Relaxed structures: Fd-3m LaMg2(100) on Fm-3m TiN(100)

1 cell of LaMg2(100) on 4 of TiN(100), with [01-1] along [011]; the film is strained by −3.4% and −3.4% in the plane and +2.2% along its normal. The learned potential PET-MAD placed the film on the substrate, for up to three pairs of terminations. DFT then relaxed up to 6 Å on each side of the interface, with the rest of the substrate held and the rest of the film rigid, and the same atoms of each slab alone.

The interface (6 La, 12 Mg, 24 N and 24 Ti atoms), relaxed in r2SCAN+rVV10:
66
Lattice="5.9858 0 0 0 5.9858 0 0 0 38.4" pbc="T T F"
N 0.001 0 7.059
N 2.994 0 7.059
N 0.001 2.993 7.059
N 2.994 2.993 7.059
Ti 1.496 1.494 7.241
Ti 4.489 1.494 7.241
Ti 1.496 4.487 7.241
Ti 4.489 4.487 7.241
N 1.496 1.495 9.222
N 4.489 1.495 9.222
Ti 2.991 2.991 9.242
Ti 5.984 2.991 9.242
N 1.496 4.488 9.222
N 4.489 4.488 9.222
Ti 2.991 5.984 9.242
Ti 5.984 5.984 9.242
Ti 1.494 1.496 11.322
Ti 4.487 1.496 11.322
Ti 1.494 4.489 11.322
Ti 4.487 4.489 11.322
N -0.001 2.992 11.352
N 2.992 2.992 11.352
N -0.001 5.984 11.352
N 2.992 5.984 11.352
N 1.493 1.496 13.429
N 4.491 1.496 13.429
N 1.494 4.489 13.431
N 4.49 4.489 13.431
Ti 2.992 2.994 13.466
Ti 5.985 2.993 13.469
Ti 2.992 5.984 13.466
Ti 5.985 5.984 13.469
N 2.992 0.001 15.548
N 2.992 2.994 15.548
Ti 1.501 4.491 15.548
Ti 4.483 4.49 15.548
Ti 1.484 1.497 15.553
Ti 4.5 1.498 15.554
N 5.985 2.996 15.581
N 5.985 5.984 15.582
Ti 2.992 0.007 17.544
Ti 2.992 2.989 17.544
Ti 0 3.049 17.613
Ti 0 5.932 17.613
N 1.494 1.498 17.662
N 4.492 1.498 17.662
N 1.519 4.491 17.755
N 4.466 4.491 17.756
Mg 1.534 1.5 19.781
Mg 4.456 1.5 19.78
La 2.999 4.492 20.411
Mg 0.005 3.007 21.839
Mg 0.005 5.985 21.84
La 2.998 1.504 22.96
Mg 1.511 4.497 24.023
Mg 4.489 4.497 24.024
La 0.007 1.504 25.192
Mg 2.999 0.008 26.309
Mg 2.999 3.002 26.311
La 0.007 4.495 27.354
Mg 1.499 1.504 28.508
Mg 4.495 1.504 28.501
La 2.998 4.499 29.653
Mg 0.001 3.022 30.743
Mg 0.001 5.973 30.742
La 2.996 1.501 31.54

The strained slab of Fd-3m LaMg2(100) alone (6 La and 12 Mg atoms), relaxed in r2SCAN+rVV10:
18
Lattice="5.9858 0 0 0 5.9858 0 0 0 25.6" pbc="T T F"
Mg 1.519 1.517 6.853
Mg 4.508 1.516 6.854
La 3.015 4.511 7.886
Mg 0.022 0.009 9.006
Mg 0.02 3.027 9.005
La 3.014 1.52 10.056
Mg 1.527 4.512 11.201
Mg 4.5 4.514 11.2
La 0.022 1.52 12.349
Mg 3.014 0.024 13.466
Mg 3.015 3.018 13.467
La 0.022 4.512 14.51
Mg 1.515 1.52 15.665
Mg 4.51 1.52 15.657
La 3.013 4.515 16.809
Mg 0.017 0.004 17.898
Mg 0.016 3.038 17.899
La 3.011 1.518 18.696

The interface (6 La, 12 Mg, 24 N and 24 Ti atoms), relaxed in r2SCAN+rVV10:
66
Lattice="5.9858 0 0 0 5.9858 0 0 0 38.4" pbc="T T F"
N 0.001 0 7.117
N 2.994 0 7.117
N 0.001 2.993 7.117
N 2.994 2.993 7.117
Ti 1.496 1.494 7.299
Ti 4.489 1.494 7.299
Ti 1.496 4.487 7.299
Ti 4.489 4.487 7.299
N 1.496 1.495 9.28
N 4.489 1.495 9.28
Ti 2.991 2.991 9.3
Ti 5.984 2.991 9.3
N 1.496 4.488 9.28
N 4.489 4.488 9.28
Ti 2.991 5.984 9.3
Ti 5.984 5.984 9.3
Ti 1.494 1.496 11.38
Ti 4.487 1.496 11.38
N -0.001 2.992 11.41
N 2.992 2.992 11.41
Ti 1.494 4.489 11.38
Ti 4.487 4.489 11.38
N -0.001 5.984 11.41
N 2.992 5.984 11.41
Ti 0.005 0.003 13.53
Ti 2.986 0.002 13.531
N 1.493 1.496 13.487
N 4.49 1.496 13.492
Ti 0.005 2.989 13.53
Ti 2.986 2.99 13.531
N 1.493 4.489 13.488
N 4.492 4.489 13.487
N 5.985 0.003 15.648
Ti 1.502 1.496 15.607
Ti 4.488 1.496 15.627
N 2.996 2.993 15.604
N 5.985 2.988 15.648
Ti 1.48 4.489 15.601
Ti 4.505 4.489 15.609
N 2.996 5.984 15.604
Ti 2.975 3.055 17.595
Ti 2.975 5.923 17.595
Ti 0.009 0.023 17.701
N 4.474 1.496 17.747
Ti 0.009 2.968 17.702
N 4.505 4.489 17.744
N 1.525 1.496 17.805
N 1.484 4.489 17.783
La 3.4 1.496 20.078
Mg 1.591 4.489 20.108
Mg 4.614 4.489 20.069
La 0.051 1.496 21.59
Mg 3.071 3.04 22.82
Mg 3.071 5.938 22.819
La 0.094 4.489 23.611
Mg 1.569 1.495 24.96
Mg 4.562 1.495 24.956
La 3.066 4.49 26.08
Mg 0.073 0.002 27.168
Mg 0.071 2.989 27.169
La 3.061 1.495 28.328
Mg 1.558 4.486 29.361
Mg 4.569 4.488 29.365
La 0.077 1.494 30.454
Mg 3.065 0 31.498
Mg 3.066 2.994 31.498

The strained slab of Fd-3m LaMg2(100) alone (6 La and 12 Mg atoms), relaxed in r2SCAN+rVV10:
18
Lattice="5.9858 0 0 0 5.9858 0 0 0 25.6" pbc="T T F"
La 3.252 1.498 6.809
Mg 1.64 4.49 7.606
Mg 4.696 4.491 7.652
La 0.139 1.498 8.736
Mg 3.133 0.013 9.873
Mg 3.134 2.982 9.873
La 0.143 4.489 11.009
Mg 1.623 1.497 12.137
Mg 4.615 1.497 12.133
La 3.119 4.491 13.257
Mg 0.127 0.004 14.345
Mg 0.125 2.99 14.346
La 3.115 1.497 15.505
Mg 1.611 4.488 16.538
Mg 4.622 4.489 16.542
La 0.13 1.495 17.631
Mg 3.118 0.001 18.675
Mg 3.12 2.995 18.675

The interface (6 La, 12 Mg, 24 N and 24 Ti atoms), relaxed in r2SCAN+rVV10:
66
Lattice="5.9858 0 0 0 5.9858 0 0 0 38.4" pbc="T T F"
N 0.001 0 6.591
N 2.994 0 6.591
N 0.001 2.993 6.591
N 2.994 2.993 6.591
Ti 1.496 1.494 6.773
Ti 4.489 1.494 6.773
Ti 1.496 4.487 6.773
Ti 4.489 4.487 6.773
N 1.496 1.495 8.754
N 4.489 1.495 8.754
Ti 2.991 2.991 8.774
Ti 5.984 2.991 8.774
N 1.496 4.488 8.754
N 4.489 4.488 8.754
Ti 2.991 5.984 8.774
Ti 5.984 5.984 8.774
Ti 1.494 1.496 10.854
Ti 4.487 1.496 10.854
N -0.001 2.992 10.884
N 2.992 2.992 10.884
Ti 1.494 4.489 10.854
Ti 4.487 4.489 10.854
N -0.001 5.984 10.884
N 2.992 5.984 10.884
Ti 0.002 0.009 13.002
Ti 2.988 0.009 13.001
N 1.495 1.498 12.958
N 4.488 1.498 12.952
Ti 0 2.99 12.996
Ti 2.989 2.99 12.996
N 1.495 4.492 12.97
N 4.488 4.494 12.961
N 0.004 0.003 15.118
N 2.985 0.003 15.118
Ti 1.494 1.501 15.066
Ti 4.488 1.486 15.051
N 2.99 3.004 15.087
N 5.985 3.004 15.087
Ti 1.494 4.497 15.114
Ti 4.488 4.515 15.093
Ti 0.027 0.049 17.143
Ti 2.962 0.049 17.143
Ti 3.022 2.967 17.08
Ti 5.953 2.967 17.08
N 4.488 1.502 17.18
N 4.488 4.508 17.174
N 1.495 1.533 17.278
N 1.495 4.481 17.276
Mg 4.487 4.545 19.247
La 1.494 3.641 19.825
Mg 3.014 0.62 20.932
Mg 5.958 0.621 20.932
La 4.486 3.602 22.338
Mg 1.493 2.123 23.219
Mg 1.493 5.127 23.227
La 4.486 0.669 24.34
Mg 2.989 3.652 25.54
Mg 5.983 3.652 25.544
La 1.491 0.665 26.579
Mg 4.487 2.148 27.738
Mg 4.484 5.147 27.739
La 1.489 3.683 28.879
Mg 5.984 0.649 29.963
Mg 2.979 0.652 29.964
La 4.494 3.605 30.916
Mg 1.497 4.865 31.953

The strained slab of Fd-3m LaMg2(100) alone (6 La and 12 Mg atoms), relaxed in r2SCAN+rVV10:
18
Lattice="5.9858 0 0 0 5.9858 0 0 0 25.92" pbc="T T F"
Mg 4.486 5.051 6.399
La 1.493 3.677 7.445
Mg 2.985 0.725 8.461
Mg 5.985 0.725 8.461
La 4.484 3.734 9.518
Mg 1.491 2.246 10.687
Mg 1.491 5.205 10.695
La 4.485 0.75 11.851
Mg 2.989 3.734 12.968
Mg 5.982 3.734 12.972
La 1.491 0.746 14.007
Mg 4.487 2.229 15.166
Mg 4.484 5.229 15.167
La 1.489 3.764 16.306
Mg 2.979 0.734 17.392
Mg 5.984 0.73 17.391
La 4.494 3.686 18.344
Mg 1.497 4.946 19.38
